Relaxed crystal structures

Nb6ReAu (Pm-3), relaxed in r2SCAN:
{"group": "Pm-3", "cell": {"a": 5.192}, "sites": [["Nb", "6f", 0.2438, 0, 0.5], ["Re", "1a", 0, 0, 0], ["Au", "1b", 0.5, 0.5, 0.5]]}

Nb6GaSn (Pm-3), relaxed in r2SCAN:
{"group": "Pm-3", "cell": {"a": 5.236}, "sites": [["Nb", "6f", 0.243, 0, 0.5], ["Ga", "1a", 0, 0, 0], ["Sn", "1b", 0.5, 0.5, 0.5]]}

Nb6InBi (Pm-3), relaxed in r2SCAN:
{"group": "Pm-3", "cell": {"a": 5.335}, "sites": [["Nb", "6f", 0.2496, 0, 0.5], ["In", "1a", 0, 0, 0], ["Bi", "1b", 0.5, 0.5, 0.5]]}

Nb6OsAl (Pm-3), relaxed in r2SCAN:
{"group": "Pm-3", "cell": {"a": 5.159}, "sites": [["Nb", "6f", 0.245, 0, 0.5], ["Os", "1a", 0, 0, 0], ["Al", "1b", 0.5, 0.5, 0.5]]}

TaNb6Ga (Pm-3), relaxed in r2SCAN:
{"group": "Pm-3", "cell": {"a": 5.222}, "sites": [["Ta", "1a", 0, 0, 0], ["Nb", "6f", 0.247, 0, 0.5], ["Ga", "1b", 0.5, 0.5, 0.5]]}

Nb3Sb (Pm-3n), relaxed in r2SCAN:
{"group": "Pm-3n", "cell": {"a": 5.281}, "sites": [["Nb", "6c", 0.25, 0, 0.5], ["Sb", "2a", 0, 0, 0]]}
